Relaxed point defects in MgGa2SnN4 (I-42m)

Each is one defect in a periodic cell, named by the atoms that it adds and removes. Nearby atoms may have rearranged, and its site needn't be the most stable one. Unless it was free, the lattice is the bulk crystal's, which may come from another functional.

Mg in place of one N atom (Ga20Mg11N39Sn10, charge +1), relaxed in r2SCAN:
80
Lattice="-9.285 4.6425 0 -4.6425 -9.285 0 4.6425 0 9.3326" pbc="T T T"
Mg -9.325 -0.063 0.014
Sn -11.847 -2.471 0.239
N -10.218 -5.965 1.18
N -5.953 -5.586 1.179
N -8.175 -3.413 1.235
N -3.459 -3.447 1.236
N -5.778 -1.151 1.229
N -1.035 -1.101 1.182
N -8.098 1.116 1.221
N -3.418 1.122 1.215
N -10.52 -1.192 1.27
Mg 0.308 0.234 2.009
Ga -4.685 -6.555 2.205
Ga -11.213 -4.689 2.195
Ga -2.304 -4.607 2.332
Ga -9.288 -2.264 2.34
Ga -4.647 -2.314 2.319
Ga -6.928 -0.014 2.334
Ga -2.359 -0.022 2.312
Ga -9.232 2.213 2.328
Ga -7.056 -4.535 2.354
Ga -4.536 2.242 2.362
N -1.026 1.16 3.307
N -8.089 -5.808 3.443
N -3.486 -5.707 3.447
N -1.15 -3.454 3.425
N -5.817 -3.434 3.426
N -3.455 -1.175 3.409
N -8.109 -1.131 3.426
N -5.772 1.152 3.426
N -8.114 3.528 3.365
N -10.364 -3.487 3.459
Mg -6.892 -6.974 4.627
Mg -2.312 -6.946 4.625
Mg -6.935 2.335 4.65
Sn -9.23 -4.652 4.719
Sn -4.66 -4.57 4.702
Mg -6.975 -2.295 4.684
Mg -2.323 -2.322 4.683
Sn -9.26 0.025 4.676
Sn -4.639 -0.037 4.67
Sn 0.022 -0.013 4.747
N -3.425 1.13 5.849
N -3.469 -8.084 5.893
N -5.794 -5.793 5.893
N -1.168 -5.773 5.877
N -8.101 -3.465 5.944
N 1.195 -3.46 5.912
N -5.806 -1.158 5.923
N -1.158 -1.177 5.92
N -5.784 3.477 5.942
N -3.508 -3.428 5.95
Ga -4.598 2.234 6.94
Ga -4.641 -6.934 6.994
Ga 0.024 -6.892 6.981
Ga -6.916 -4.616 7.008
Ga -2.319 -4.615 6.98
Ga 0.024 -2.328 7
Ga -6.964 -0.028 7.027
Ga -2.318 -0.011 7.011
Ga 2.293 0.029 6.957
Ga -4.703 -2.3 7.073
N -1.208 -8.037 8.015
N -3.393 3.39 8.003
N -3.484 -5.769 8.052
N -1.156 -3.454 8.068
N -8.118 -1.163 8.113
N -3.485 -1.141 8.097
N 1.189 -1.144 8.08
N -1.127 1.139 8.061
N -5.768 1.152 8.09
N -5.878 -3.45 8.164
Mg -4.824 4.432 8.806
Sn -2.337 -6.908 9.316
Mg -4.625 -4.606 9.295
Mg 0.014 -4.599 9.286
Sn -2.318 -2.306 9.326
Sn 2.337 -2.333 9.306
Mg 0.02 -0.001 9.316
Sn -2.268 2.29 9.33

Mg in place of one N atom (Ga20Mg11N39Sn10, charge +3), loosely relaxed in r2SCAN:
80
Lattice="-9.285 4.6425 0 -4.6425 -9.285 0 4.6425 0 9.3326" pbc="T T T"
Mg -9.314 -0.058 -0.001
Sn -11.755 -2.449 0.106
N -10.332 -5.88 1.187
N -5.875 -5.675 1.195
N -3.458 -3.456 1.242
N -8.151 -3.436 1.23
N -10.51 -1.203 1.247
N -5.777 -1.148 1.232
N -1.064 -1.094 1.17
N -8.101 1.12 1.217
N -3.453 1.157 1.209
Mg 0.255 0.236 1.957
Ga -2.291 -4.612 2.312
Ga -7.03 -4.54 2.344
Ga -9.271 -2.27 2.318
Ga -4.646 -2.314 2.316
Ga -6.931 -0.016 2.33
Ga -2.409 -0.024 2.291
Ga -9.256 2.205 2.289
Ga -4.564 2.261 2.351
Ga -4.826 -6.528 2.471
Ga -11.153 -4.852 2.498
N -1.041 1.162 3.295
N -8.106 3.588 3.312
N -8.099 -5.797 3.424
N -5.804 -3.451 3.42
N -1.139 -3.453 3.411
N -3.463 -1.169 3.407
N -8.113 -1.141 3.415
N -5.787 1.173 3.418
N -3.462 -5.717 3.455
N -10.369 -3.468 3.471
Mg -6.936 -6.966 4.654
Mg -2.297 -6.929 4.658
Sn -9.197 -4.646 4.749
Sn -4.643 -4.543 4.725
Mg -6.964 -2.293 4.67
Mg -2.31 -2.316 4.667
Sn -9.258 0.018 4.668
Sn -4.65 -0.031 4.661
Mg -6.938 2.31 4.683
Sn 0.015 0.019 4.754
N -3.432 1.123 5.849
N -3.467 -8.071 5.887
N -5.785 -5.794 5.879
N -1.155 -5.766 5.887
N 1.19 -3.471 5.915
N -3.476 -3.423 5.948
N -5.805 -1.161 5.92
N -1.14 -1.176 5.901
N -5.784 3.487 5.937
N -8.085 -3.45 5.95
Ga -4.603 2.223 6.936
Ga -4.638 -6.923 6.997
Ga 0.018 -6.892 6.981
Ga -6.904 -4.625 7
Ga -2.302 -4.61 6.99
Ga 0.024 -2.335 7.001
Ga -6.957 -0.027 7.021
Ga -2.309 -0.014 7
Ga 2.279 0.032 6.951
Ga -4.667 -2.287 7.052
N -1.212 -8.035 8.006
N -3.392 3.398 7.995
N -3.481 -5.763 8.062
N -5.83 -3.466 8.133
N -1.147 -3.458 8.08
N -8.122 -1.166 8.125
N -3.469 -1.137 8.09
N 1.185 -1.14 8.073
N -1.12 1.148 8.055
N -5.772 1.152 8.087
Mg -4.874 4.392 8.748
Sn -2.34 -6.92 9.299
Mg -4.615 -4.606 9.298
Mg 0.02 -4.597 9.3
Sn -2.308 -2.301 9.322
Sn 2.315 -2.346 9.293
Mg 0.012 -0.004 9.307
Sn -2.292 2.269 9.302

Mg in place of one N atom (Ga20Mg11N39Sn10, charge +5), loosely relaxed in r2SCAN:
80
Lattice="-9.285 4.6425 0 -4.6425 -9.285 0 4.6425 0 9.3326" pbc="T T T"
N -10.344 -5.861 1.191
N -5.873 -5.696 1.198
N -3.476 -3.471 1.247
N -8.151 -3.439 1.226
N -5.779 -1.15 1.237
N -1.087 -1.121 1.182
N -8.086 1.13 1.233
N -3.465 1.156 1.21
N -10.494 -1.191 1.272
Mg 0.176 0.162 2.025
Ga -2.333 -4.603 2.333
Ga -9.245 -2.3 2.342
Ga -4.661 -2.318 2.32
Ga -6.926 -0.02 2.336
Ga -2.445 -0.037 2.289
Ga -9.267 2.174 2.297
Ga -7.041 -4.535 2.352
Ga -4.559 2.258 2.356
Ga -4.933 -6.491 2.569
Ga -11.124 -4.924 2.575
N -1.053 1.15 3.306
N -8.117 3.584 3.322
N -8.1 -5.798 3.429
N -5.806 -3.462 3.424
N -1.152 -3.477 3.41
N -3.474 -1.18 3.41
N -8.114 -1.145 3.417
N -5.791 1.181 3.419
N -3.476 -5.743 3.45
N -10.382 -3.474 3.469
Sn -4.641 -0.018 4.648
Mg -2.307 -6.936 4.662
Sn -4.646 -4.544 4.734
Mg -6.959 -2.293 4.67
Mg -2.296 -2.312 4.651
Sn -9.27 0.003 4.664
Mg -6.929 2.306 4.699
Mg -2.316 2.317 4.68
Sn -9.193 -4.65 4.762
Sn 0.014 0.02 4.789
N -3.461 -8.067 5.902
N -5.784 -5.803 5.879
N -1.164 -5.776 5.887
N 1.164 -3.46 5.901
N -3.445 -3.434 5.927
N -5.794 -1.153 5.913
N -1.151 -1.179 5.908
N -3.437 1.117 5.864
N -8.081 -3.445 5.956
N -5.78 3.489 5.956
Ga -6.93 0.042 6.948
Ga -4.592 2.223 6.938
Ga -4.635 -6.921 7.005
Ga -0.008 -6.913 6.958
Ga -6.918 -4.649 6.974
Ga -2.293 -4.618 6.997
Ga -4.58 -2.26 6.975
Ga 0.007 -2.331 7.01
Ga -2.301 -0.007 7.006
Ga 2.274 0.032 6.961
N -1.19 -8.033 8.038
N -3.384 3.415 8.021
N -3.477 -5.763 8.062
N 1.131 -5.748 8.062
N -5.769 -3.489 8.064
N -1.152 -3.459 8.084
N -3.468 -1.135 8.094
N 1.181 -1.143 8.076
N -5.774 1.153 8.091
N -1.119 1.151 8.057
Mg -4.957 4.302 8.718
Sn -6.83 -2.17 9.139
Sn -2.354 -6.927 9.304
Mg -4.599 -4.617 9.307
Mg -0.008 -4.593 9.315
Sn 2.283 -2.366 9.295
Sn -2.304 -2.299 9.327
Mg -4.608 0.001 9.327
Mg 0.004 -0.008 9.309
Sn -2.279 2.267 9.309

Mg in place of one N atom (Ga20Mg11N39Sn10, charge -1), loosely relaxed in r2SCAN:
80
Lattice="-9.285 4.6425 0 -4.6425 -9.285 0 4.6425 0 9.3326" pbc="T T T"
Sn -6.927 -6.939 0.031
Mg -9.345 -0.054 0.014
Sn -6.938 2.325 0.018
Sn -11.798 -2.54 0.053
N -10.248 -5.929 1.208
N -5.934 -5.578 1.218
N -3.465 -3.434 1.231
N -10.541 -1.208 1.222
N -5.796 -1.158 1.232
N -1.039 -1.086 1.214
N -8.113 1.121 1.229
N -3.436 1.114 1.24
N -8.18 -3.422 1.251
Ga -4.656 -6.702 2.149
Ga -11.338 -4.645 2.164
Mg 0.183 0.206 2.244
Ga -2.336 -4.648 2.304
Ga -9.317 -2.263 2.319
Ga -4.674 -2.339 2.326
Ga -6.943 -0.013 2.338
Ga -7.052 -4.55 2.363
Ga -2.419 -0.046 2.377
Ga -9.255 2.199 2.359
Ga -4.556 2.264 2.36
N -3.514 -5.715 3.425
N -10.385 -3.483 3.431
N -1.185 -3.495 3.41
N -5.84 -3.441 3.445
N -3.515 -1.22 3.433
N -8.126 -1.135 3.426
N -5.783 1.157 3.43
N -8.098 -5.815 3.458
N 1.086 -1.192 3.486
N -1.233 0.989 3.548
Mg -2.364 -6.976 4.598
Sn -9.255 -4.634 4.698
Sn -4.656 -4.594 4.687
Sn -0.004 -4.625 4.679
Mg -6.98 -2.29 4.69
Mg -2.317 -2.335 4.675
Sn -4.639 -0.018 4.68
Mg -6.952 2.327 4.671
Mg -2.298 2.296 4.689
Sn -0.04 -0.075 4.873
N -3.473 -8.108 5.934
N -5.785 -5.815 5.899
N -1.191 -5.809 5.865
N -8.104 -3.469 5.936
N -3.462 -3.459 5.914
N 1.168 -3.458 5.911
N -5.801 -1.149 5.918
N -3.48 1.144 5.916
N -5.794 3.484 5.927
N -1.223 -1.235 6.028
Ga -4.628 -6.938 7.02
Ga 0.024 -6.897 6.982
Ga -6.892 -4.611 6.996
Ga -2.321 -4.646 6.986
Ga 0.007 -2.361 7.041
Ga -4.64 -2.312 7.012
Ga -6.961 0.001 7.017
Ga 2.322 0.019 6.993
Ga -4.623 2.295 6.984
Ga -2.349 -0.002 7.05
N -1.183 -8.065 8.029
N -5.732 -3.475 8.037
N -3.414 3.433 8.021
N -3.455 -5.806 8.089
N -1.171 -3.492 8.1
N -8.119 -1.108 8.052
N -3.503 -1.145 8.116
N 1.178 -1.148 8.092
N -5.778 1.177 8.1
N -1.149 1.156 8.09
Mg -9.227 -4.606 9.022
Mg -4.612 -4.618 9.295
Mg 0.03 -4.616 9.305
Sn -2.336 -2.322 9.331
Sn 2.361 -2.29 9.331
Mg 0.009 0.001 9.326

Mg in place of one N atom (Ga20Mg11N39Sn10, charge +2, atomic moments summing to 0.6 μB), relaxed in r2SCAN:
80
Lattice="-9.285 4.6425 0 -4.6425 -9.285 0 4.6425 0 9.3326" pbc="T T T"
Mg -9.318 -0.058 0.007
Sn -11.815 -2.444 0.161
N -10.27 -5.929 1.187
N -5.912 -5.632 1.186
N -3.457 -3.451 1.237
N -8.162 -3.426 1.233
N -5.776 -1.15 1.23
N -1.046 -1.096 1.177
N -8.1 1.117 1.219
N -3.433 1.139 1.214
N -10.517 -1.199 1.255
Mg 0.285 0.218 1.992
Ga -4.75 -6.556 2.335
Ga -11.208 -4.763 2.34
Ga -2.297 -4.61 2.321
Ga -7.041 -4.539 2.348
Ga -9.282 -2.27 2.329
Ga -4.644 -2.313 2.318
Ga -6.929 -0.016 2.332
Ga -2.381 -0.022 2.303
Ga -9.241 2.204 2.313
Ga -4.55 2.253 2.359
N -1.023 1.163 3.299
N -8.088 -5.805 3.433
N -3.473 -5.715 3.449
N -1.147 -3.456 3.418
N -5.809 -3.442 3.421
N -3.456 -1.17 3.409
N -8.113 -1.137 3.419
N -5.778 1.159 3.422
N -8.11 3.544 3.353
N -10.365 -3.48 3.466
Mg -6.909 -6.97 4.639
Mg -2.303 -6.939 4.64
Sn -9.214 -4.651 4.727
Sn -4.654 -4.56 4.709
Mg -6.97 -2.295 4.675
Mg -2.317 -2.32 4.677
Sn -9.258 0.022 4.671
Sn -4.643 -0.033 4.667
Mg -6.934 2.324 4.662
Sn 0.023 -0.001 4.754
N -3.426 1.128 5.849
N -3.467 -8.077 5.891
N -5.79 -5.792 5.888
N -1.164 -5.768 5.88
N -8.095 -3.458 5.945
N 1.193 -3.463 5.91
N -3.498 -3.427 5.949
N -5.807 -1.16 5.922
N -1.151 -1.175 5.911
N -5.781 3.482 5.937
Ga -4.599 2.232 6.938
Ga -4.639 -6.929 6.997
Ga 0.018 -6.891 6.977
Ga -6.913 -4.62 7.004
Ga -2.313 -4.612 6.984
Ga 0.024 -2.331 7
Ga -6.96 -0.021 7.02
Ga -2.315 -0.012 7.007
Ga 2.289 0.027 6.952
Ga -4.688 -2.294 7.065
N -1.212 -8.035 8.008
N -3.391 3.396 8.003
N -3.484 -5.764 8.059
N -1.155 -3.453 8.073
N -8.125 -1.153 8.112
N -3.48 -1.139 8.094
N 1.189 -1.143 8.077
N -1.123 1.143 8.059
N -5.768 1.153 8.087
N -5.864 -3.456 8.16
Mg -4.841 4.424 8.781
Sn -2.339 -6.914 9.307
Mg -4.624 -4.607 9.301
Mg 0.013 -4.592 9.292
Sn -2.315 -2.302 9.325
Sn 2.331 -2.337 9.3
Mg 0.018 -0.002 9.312
Sn -2.277 2.279 9.319

Mg in place of one N atom (Ga20Mg11N39Sn10, charge +4, atomic moments summing to 0.6 μB), loosely relaxed in r2SCAN:
80
Lattice="-9.285 4.6425 0 -4.6425 -9.285 0 4.6425 0 9.3326" pbc="T T T"
N -10.338 -5.875 1.188
N -5.875 -5.683 1.195
N -3.465 -3.461 1.244
N -8.152 -3.439 1.227
N -5.778 -1.148 1.235
N -1.071 -1.102 1.176
N -8.099 1.123 1.224
N -3.457 1.155 1.21
N -10.502 -1.199 1.266
Mg 0.227 0.212 1.981
Ga -2.312 -4.603 2.325
Ga -7.035 -4.537 2.349
Ga -9.255 -2.289 2.335
Ga -4.652 -2.314 2.317
Ga -6.931 -0.018 2.331
Ga -2.42 -0.029 2.29
Ga -9.262 2.195 2.292
Ga -4.562 2.257 2.353
Ga -4.884 -6.501 2.525
Ga -11.137 -4.896 2.54
N -1.043 1.159 3.298
N -8.112 3.586 3.315
N -8.099 -5.799 3.425
N -5.804 -3.454 3.421
N -1.145 -3.461 3.411
N -3.467 -1.172 3.408
N -8.113 -1.143 3.417
N -5.791 1.175 3.417
N -3.468 -5.726 3.455
N -10.376 -3.475 3.471
Mg -6.948 -6.966 4.667
Mg -2.302 -6.933 4.66
Sn -4.646 -4.54 4.73
Mg -6.962 -2.294 4.671
Mg -2.304 -2.311 4.66
Sn -9.263 0.013 4.665
Sn -4.646 -0.023 4.655
Mg -6.934 2.306 4.692
Sn -9.194 -4.651 4.756
Sn 0.014 0.02 4.767
N -3.465 -8.07 5.892
N -5.783 -5.799 5.878
N -1.161 -5.769 5.885
N 1.179 -3.469 5.911
N -3.462 -3.424 5.94
N -5.8 -1.158 5.916
N -1.143 -1.177 5.904
N -3.434 1.119 5.856
N -5.783 3.487 5.946
N -8.085 -3.448 5.953
Ga -4.599 2.22 6.936
Ga -4.635 -6.923 7
Ga 0.002 -6.902 6.968
Ga -6.911 -4.639 6.984
Ga -2.298 -4.613 6.994
Ga -4.626 -2.269 7.017
Ga 0.017 -2.333 7.005
Ga -6.941 0.002 6.99
Ga -2.303 -0.01 7.002
Ga 2.274 0.03 6.955
N -1.204 -8.034 8.019
N -3.387 3.403 8.005
N -3.478 -5.763 8.061
N -5.8 -3.477 8.094
N -1.15 -3.456 8.082
N -8.14 -1.138 8.093
N -3.467 -1.134 8.093
N 1.183 -1.142 8.076
N -1.118 1.149 8.056
N -5.773 1.151 8.091
Mg -4.913 4.349 8.729
Sn -2.347 -6.924 9.301
Mg -4.609 -4.613 9.301
Mg 0.007 -4.592 9.307
Sn 2.303 -2.353 9.294
Sn -6.988 -2.329 9.301
Sn -2.307 -2.298 9.326
Mg -4.646 -0.035 9.329
Mg 0.008 -0.005 9.309
Sn -2.287 2.264 9.305

Ga in place of one N atom (Ga21Mg10N39Sn10, charge +2), loosely relaxed in r2SCAN:
80
Lattice="-9.285 4.6425 0 -4.6425 -9.285 0 4.6425 0 9.3326" pbc="T T T"
Sn -11.828 -2.253 0.084
N -10.312 -5.9 1.216
N -5.891 -5.654 1.174
N -3.449 -3.451 1.224
N -8.156 -3.435 1.237
N -10.466 -1.145 1.242
N -5.78 -1.15 1.23
N -1.059 -1.126 1.237
N -8.097 1.125 1.234
N -3.437 1.14 1.216
Ga 0.372 0.117 2.011
Ga -4.595 -6.594 2.179
Ga -7.014 -4.558 2.332
Ga -2.29 -4.609 2.322
Ga -9.29 -2.275 2.314
Ga -4.641 -2.316 2.309
Ga -6.93 -0.02 2.34
Ga -2.391 -0.037 2.299
Ga -11.298 -4.844 2.423
Ga -9.261 2.137 2.365
Ga -4.557 2.261 2.352
N -0.942 1.091 3.236
N -8.076 -5.81 3.419
N -3.46 -5.731 3.428
N -10.404 -3.499 3.434
N -5.803 -3.448 3.41
N -3.457 -1.18 3.411
N -8.124 -1.144 3.424
N -5.771 1.157 3.423
N -1.181 -3.482 3.457
N 1.116 -1.237 3.501
Mg -6.872 -6.972 4.599
Mg -2.319 -6.952 4.634
Sn -9.208 -4.646 4.702
Sn -4.651 -4.585 4.682
Sn 0.014 -4.637 4.688
Mg -6.958 -2.293 4.665
Mg -2.337 -2.329 4.698
Sn -4.623 -0.025 4.662
Mg -6.912 2.286 4.707
Sn 0.019 -0.036 4.815
N -3.405 1.151 5.834
N -3.467 -8.081 5.911
N -5.795 -5.793 5.883
N -1.194 -5.78 5.883
N 1.168 -3.45 5.906
N -8.098 -3.449 5.927
N -1.191 -1.18 5.947
N -5.797 -1.147 5.906
N -5.769 3.494 5.923
N -3.527 -3.443 5.951
Ga -4.575 2.274 6.931
Ga -4.651 -6.927 7.004
Ga 0.013 -6.883 6.963
Ga -6.919 -4.607 7
Ga -2.339 -4.616 6.989
Ga 0.007 -2.332 7.009
Ga -6.944 0.024 6.97
Ga -2.331 0.002 7.019
Ga 2.321 0.029 6.966
Ga -4.698 -2.288 7.06
N -1.187 -8.038 8.028
N -8.141 -1.054 8.012
N -3.395 3.422 8.013
N -3.51 -5.76 8.078
N -1.183 -3.446 8.07
N -3.494 -1.134 8.093
N 1.192 -1.139 8.074
N -5.746 1.174 8.061
N -1.138 1.153 8.075
N -5.9 -3.424 8.177
Mg -4.768 4.492 8.892
Sn -2.343 -6.913 9.304
Mg -4.656 -4.588 9.321
Mg -0.003 -4.572 9.27
Sn -2.332 -2.296 9.327
Sn 2.34 -2.343 9.278
Mg -4.653 -0.022 9.327
Mg 0.013 -0.002 9.312
Sn -2.292 2.297 9.33

Ga in place of one N atom (Ga21Mg10N39Sn10, charge +4), loosely relaxed in r2SCAN:
80
Lattice="-9.285 4.6425 0 -4.6425 -9.285 0 4.6425 0 9.3326" pbc="T T T"
Mg -9.294 -0.035 -0.001
N -10.349 -5.874 1.189
N -5.864 -5.692 1.195
N -8.152 -3.444 1.227
N -3.442 -3.44 1.239
N -5.782 -1.148 1.23
N -1.044 -1.067 1.235
N -8.105 1.128 1.225
N -3.457 1.156 1.211
N -10.504 -1.204 1.265
Ga 0.284 0.284 1.964
Ga -2.309 -4.604 2.325
Ga -7.026 -4.548 2.34
Ga -9.253 -2.292 2.334
Ga -4.654 -2.312 2.315
Ga -6.933 -0.019 2.328
Ga -2.447 -0.032 2.303
Ga -9.269 2.182 2.303
Ga -4.574 2.265 2.346
Ga -4.837 -6.537 2.48
Ga -11.177 -4.839 2.483
N 1.123 -1.028 3.3
N -1.027 1.115 3.293
N -8.095 -5.805 3.415
N -3.464 -5.733 3.448
N -5.801 -3.459 3.414
N -1.15 -3.467 3.422
N -3.479 -1.176 3.42
N -8.115 -1.143 3.415
N -5.799 1.177 3.414
N -10.381 -3.471 3.463
Mg -6.948 -6.965 4.66
Mg -2.302 -6.936 4.66
Sn -9.201 -4.652 4.732
Sn -4.645 -4.552 4.72
Mg -6.961 -2.299 4.665
Mg -2.316 -2.32 4.671
Sn -9.262 0.007 4.672
Sn -4.659 -0.02 4.661
Mg -6.939 2.309 4.681
Sn 0.006 0.011 4.812
N -3.457 -8.075 5.902
N -5.78 -5.811 5.872
N -1.16 -5.774 5.889
N -8.087 -3.457 5.941
N 1.18 -3.464 5.91
N -3.473 -3.437 5.944
N -5.809 -1.16 5.922
N -1.159 -1.188 5.923
N -3.438 1.126 5.852
N -5.79 3.484 5.918
Ga -4.607 2.244 6.934
Ga -4.634 -6.928 7.006
Ga 0.001 -6.913 6.963
Ga -6.917 -4.653 6.972
Ga -2.301 -4.619 6.996
Ga -4.638 -2.283 7.019
Ga 0.017 -2.34 7.014
Ga -6.951 0.001 6.994
Ga -2.323 -0.007 7.011
Ga 2.304 0.024 6.962
N -1.197 -8.048 8.016
N -3.402 3.403 7.997
N -3.475 -5.772 8.066
N -5.812 -3.5 8.102
N -1.151 -3.463 8.085
N -8.144 -1.153 8.104
N -3.481 -1.142 8.095
N 1.187 -1.135 8.074
N -1.129 1.149 8.057
N -5.769 1.156 8.087
Mg -4.807 4.45 8.827
Sn -2.336 -6.932 9.299
Mg -4.605 -4.626 9.304
Mg 0.013 -4.588 9.311
Sn -6.979 -2.33 9.303
Sn -2.31 -2.303 9.324
Sn 2.322 -2.332 9.281
Mg 0.005 -0.003 9.307
Sn -2.297 2.272 9.302

Ga in place of one N atom (Ga21Mg10N39Sn10, charge -2), loosely relaxed in r2SCAN:
80
Lattice="-9.285 4.6425 0 -4.6425 -9.285 0 4.6425 0 9.3326" pbc="T T T"
Sn -6.912 -6.995 0.031
Mg -4.673 -4.708 0.013
Mg -9.272 -4.631 0.023
Sn -6.972 -2.327 0.017
Mg -9.261 0.03 0.014
Mg -4.644 0.001 0.006
Sn -6.948 2.393 0.038
N -1.226 -1.272 1.201
N -5.799 -1.163 1.25
N -3.443 1.102 1.24
N -8.087 1.172 1.245
Ga -3.742 -8.367 1.258
N -10.288 -5.893 1.287
N -5.937 -5.687 1.288
N -3.565 -3.546 1.259
N -8.17 -3.431 1.271
N -10.406 -1.074 1.262
Ga -2.347 -4.65 2.347
Ga -4.672 -2.349 2.342
Ga -6.953 0.008 2.342
Ga -2.292 -0.043 2.314
Ga -9.272 2.311 2.319
Ga -11.441 -4.772 2.447
Ga -7.051 -4.581 2.385
Ga -9.316 -2.277 2.354
Ga -4.544 2.256 2.37
Ga -4.807 -6.819 2.47
N -1.175 -3.472 3.417
N -3.474 -1.219 3.401
N -8.114 -1.134 3.446
N -5.761 1.133 3.441
N -8.115 -5.81 3.497
N -3.521 -5.705 3.513
N -10.364 -3.485 3.517
N -5.851 -3.444 3.466
N -1.333 1.138 3.541
N -8.121 3.348 3.525
Mg -2.356 -6.971 4.636
Sn -0.02 -0.013 4.613
Sn -4.66 -4.562 4.735
Sn -0.022 -4.625 4.664
Mg -6.988 -2.293 4.704
Mg -2.302 -2.322 4.666
Sn -4.602 -0.053 4.653
Mg -6.934 2.254 4.706
Sn -9.248 -4.642 4.76
Mg -2.347 2.336 4.775
N -3.533 -8.123 5.867
N -5.789 -5.779 5.945
N -1.181 -5.803 5.895
N 1.148 -3.486 5.915
N -3.438 -3.437 5.94
N -5.784 -1.166 5.91
N -1.168 -1.162 5.916
N -3.492 1.104 5.922
N -5.813 3.45 5.937
N -8.089 -3.466 5.971
Ga 2.228 -0.016 6.932
Ga -4.632 -6.958 7.017
Ga 0 -6.944 7.009
Ga -2.325 -4.657 7.015
Ga -4.602 -2.289 7.017
Ga -0.028 -2.337 6.986
Ga -6.972 -0.012 6.977
Ga -2.29 0.007 7.022
Ga -4.651 2.233 6.971
Ga -6.925 -4.609 7.055
N -1.264 -8.119 7.954
N -8.126 -1.108 8.039
N -3.451 3.382 7.968
N -3.465 -5.816 8.116
N -5.71 -3.454 8.062
N -1.165 -3.493 8.108
N 1.124 -1.181 8.082
N -3.459 -1.128 8.115
N -5.821 1.133 8.089
N -1.151 1.178 8.115
Mg -4.894 4.378 8.97
Sn 2.226 -2.416 9.329
Sn -6.955 -2.313 9.328

Ga in place of one N atom (Ga21Mg10N39Sn10, charge +3, atomic moments summing to 0.7 μB), loosely relaxed in r2SCAN:
80
Lattice="-9.285 4.6425 0 -4.6425 -9.285 0 4.6425 0 9.3326" pbc="T T T"
N -10.35 -5.87 1.206
N -5.858 -5.694 1.19
N -8.148 -3.446 1.231
N -3.443 -3.443 1.23
N -10.488 -1.18 1.235
N -5.781 -1.151 1.228
N -1.049 -1.092 1.244
N -8.104 1.126 1.225
N -3.452 1.154 1.214
Ga 0.314 0.192 2.032
Ga -7.016 -4.555 2.335
Ga -2.303 -4.622 2.308
Ga -9.278 -2.285 2.311
Ga -4.646 -2.315 2.31
Ga -6.933 -0.021 2.33
Ga -2.431 -0.034 2.302
Ga -9.272 2.149 2.333
Ga -4.575 2.272 2.346
Ga -4.777 -6.591 2.409
Ga -11.259 -4.829 2.463
N -1.013 1.098 3.301
N -8.085 -5.808 3.414
N -3.465 -5.746 3.434
N -10.393 -3.483 3.447
N -5.798 -3.458 3.409
N -1.173 -3.487 3.432
N -3.472 -1.177 3.416
N -8.122 -1.148 3.412
N 1.112 -1.143 3.418
N -5.788 1.171 3.413
Mg -6.927 -6.965 4.649
Mg -2.307 -6.948 4.65
Sn -9.205 -4.646 4.713
Sn -4.642 -4.567 4.702
Mg -6.957 -2.295 4.659
Mg -2.322 -2.324 4.675
Sn -9.267 0.003 4.674
Sn -4.642 -0.014 4.659
Mg -6.929 2.302 4.688
Sn 0.008 -0.018 4.839
N -3.458 -8.078 5.913
N -5.782 -5.804 5.874
N -1.176 -5.778 5.883
N -8.091 -3.451 5.927
N 1.171 -3.451 5.899
N -3.485 -3.441 5.936
N -1.183 -1.191 5.945
N -5.8 -1.149 5.904
N -3.429 1.141 5.852
N -5.779 3.49 5.914
Ga -4.593 2.272 6.938
Ga -4.639 -6.924 7.008
Ga 0.014 -6.892 6.96
Ga -6.909 -4.624 6.978
Ga -2.315 -4.617 6.991
Ga -4.656 -2.284 7.024
Ga 0.013 -2.342 7.017
Ga -6.942 0.022 6.973
Ga -2.33 0 7.019
Ga 2.322 0.024 6.968
N -1.187 -8.042 8.019
N -8.134 -1.086 8.038
N -3.396 3.426 8.006
N -3.487 -5.765 8.075
N -5.821 -3.461 8.103
N -1.163 -3.463 8.084
N -3.484 -1.139 8.091
N 1.191 -1.136 8.075
N -5.755 1.173 8.072
N -1.132 1.156 8.067
Mg -4.752 4.512 8.886
Sn -2.336 -6.928 9.297
Mg -4.632 -4.603 9.307
Mg 0.019 -4.589 9.293
Sn -7.073 -2.318 9.319
Sn -2.32 -2.301 9.323
Sn 2.338 -2.331 9.28
Mg -4.656 -0.033 9.322
Mg 0.008 -0.002 9.308
Sn -2.298 2.287 9.313
